Relaxed structures: R-3m PtCoO2(01-12) on Fm-3m Pt(110)

2 cells of PtCoO2(01-12) on 3 of Pt(110), with [2-1-10] along [1-10]; the film is strained by −1.2% and −4.1% in the plane and +2.7% along its normal. The learned potential PET-MAD placed the film on the substrate, for up to three pairs of terminations. DFT then relaxed up to 6 Å on each side of the interface, with the rest of the substrate held and the rest of the film rigid, and the same atoms of each slab alone.

The interface (10 Co, 20 O and 37 Pt atoms), relaxed in r2SCAN+rVV10:
67
Lattice="2.7828 0 0 0 11.8062 0 0 0 38.4" pbc="T T F"
Pt 0.011 0.002 7.461
Pt 0.011 3.937 7.461
Pt 0.011 7.873 7.461
Pt 1.399 1.969 8.639
Pt 1.399 5.904 8.639
Pt 1.399 9.84 8.639
Pt 0.004 0.002 10.139
Pt 0.004 3.937 10.139
Pt 0.004 7.873 10.139
Pt 1.393 1.968 11.524
Pt 1.393 5.904 11.524
Pt 1.393 9.839 11.524
Pt 0 0 12.889
Pt 0 3.935 12.889
Pt 0 7.871 12.889
Pt 1.352 1.97 14.272
Pt 1.354 5.915 14.267
Pt 1.35 9.847 14.28
Pt 2.677 3.928 15.645
Pt 2.686 0.029 15.665
Pt 2.673 7.891 15.707
Pt 1.241 5.973 17.015
Pt 1.22 1.977 17.122
Pt 1.252 9.783 17.054
Pt 2.575 4.004 18.311
Pt 2.63 11.744 18.34
Pt 1.007 7.795 18.821
O 2.405 5.032 20.119
O 2.371 10.89 20.197
Co 1.001 6.126 20.689
Co 0.964 0.164 20.755
Pt 2.385 9.005 20.836
Pt 2.381 3.192 20.891
O 2.362 1.277 21.373
O 2.389 7.138 21.428
O 0.984 5.501 22.627
O 0.976 11.431 22.588
Co 2.365 0.704 23.182
Co 2.374 6.588 23.204
Pt 0.977 9.566 23.2
Pt 0.979 3.658 23.254
O 0.974 1.778 23.807
O 0.98 7.692 23.799
O 2.365 0.145 25.008
O 2.365 6.049 25.019
Co 0.974 1.233 25.61
Pt 2.366 4.184 25.608
Co 0.974 7.136 25.61
Pt 2.366 10.087 25.608
O 2.366 2.32 26.198
O 2.366 8.223 26.198
O 0.974 0.68 27.404
O 0.974 6.584 27.404
Co 2.365 1.757 28.016
Pt 0.973 4.711 27.971
Co 2.365 7.66 28.016
Pt 0.973 10.614 27.971
O 0.974 2.844 28.599
O 0.974 8.747 28.599
O 2.365 1.205 29.827
O 2.365 7.108 29.827
Pt 2.362 5.206 30.342
Pt 2.362 11.109 30.342
Co 0.973 2.359 30.398
Co 0.973 8.262 30.398
O 2.364 3.381 31.005
O 2.364 9.284 31.005

The strained slab of R-3m PtCoO2(01-12) alone (10 Co, 20 O and 10 Pt atoms), relaxed in r2SCAN+rVV10:
40
Lattice="2.7828 0 0 0 11.8062 0 0 0 24" pbc="T T F"
O 2.196 4.987 6.586
O 2.196 10.89 6.586
Co 0.805 0.101 7.19
Pt 2.196 3.153 7.243
Co 0.805 6.004 7.19
Pt 2.196 9.056 7.243
O 2.196 1.249 7.772
O 2.196 7.152 7.772
O 0.805 5.535 9.003
O 0.805 11.439 9.003
Co 2.196 0.72 9.581
Pt 0.804 3.675 9.611
Co 2.196 6.623 9.581
Pt 0.804 9.578 9.611
O 0.805 1.807 10.191
O 0.805 7.71 10.191
O 2.196 0.172 11.407
O 2.196 6.075 11.407
Co 0.804 1.259 12.002
Pt 2.196 4.21 12.001
Co 0.804 7.162 12.002
Pt 2.196 10.113 12.001
O 2.196 2.346 12.59
O 2.196 8.249 12.59
O 0.805 0.706 13.796
O 0.805 6.609 13.796
Co 2.195 1.783 14.408
Pt 0.803 4.737 14.363
Co 2.195 7.686 14.408
Pt 0.803 10.64 14.363
O 0.805 2.869 14.991
O 0.805 8.772 14.991
O 2.195 1.231 16.219
O 2.195 7.134 16.219
Pt 2.193 5.232 16.734
Pt 2.193 11.135 16.734
Co 0.804 2.385 16.79
Co 0.804 8.288 16.79
O 2.195 3.407 17.397
O 2.195 9.31 17.397
